Relaxed structures from a DFT study of gaseous Pd(allyl)H; name: (allyl)hydridopalladium

They can include metastable forms and fragments. An ion may have rearranged or come apart. Learned potentials proposed many of the starting structures.

The neutral form of Pd(allyl)H (3 C, 6 H and 1 Pd atoms, singlet), relaxed in ωB97X-D3(BJ):
10
pbc="F F F"
Pd 1.295 -0.267 0.626
C -0.726 -1.254 -0.016
C -0.407 -0.112 -0.708
C -0.065 1.099 0.006
H -1.125 -1.205 0.992
H -0.812 -2.203 -0.534
H -0.169 -0.182 -1.766
H 0.302 1.943 -0.565
H -0.651 1.369 0.881
H 2.357 0.813 1.084

The cation of Pd(allyl)H (3 C, 6 H and 1 Pd atoms, charge +1, doublet), relaxed in ωB97X-D3(BJ):
10
pbc="F F F"
Pd 1.339 -1.495 0.767
C -0.642 -1.161 -0.095
C 0.13 -0.094 -0.491
C 0.162 1.23 0.203
H -1.303 -1.074 0.764
H -0.793 -2.011 -0.754
H 0.626 -0.155 -1.46
H -0.397 1.949 -0.406
H -0.301 1.189 1.19
H 1.179 1.622 0.282

The anion of Pd(allyl)H (3 C, 6 H and 1 Pd atoms, charge -1, doublet), relaxed in ωB97X-D3(BJ):
10
pbc="F F F"
Pd 1.392 -0.146 0.49
C -0.02 -0.794 -1.152
C -0.693 -0.359 0.006
C -0.646 0.944 0.529
H 0.222 -0.088 -1.943
H -0.102 -1.834 -1.451
H -1.15 -1.126 0.632
H -1.126 1.161 1.476
H -0.42 1.792 -0.11
H 2.542 0.451 1.525
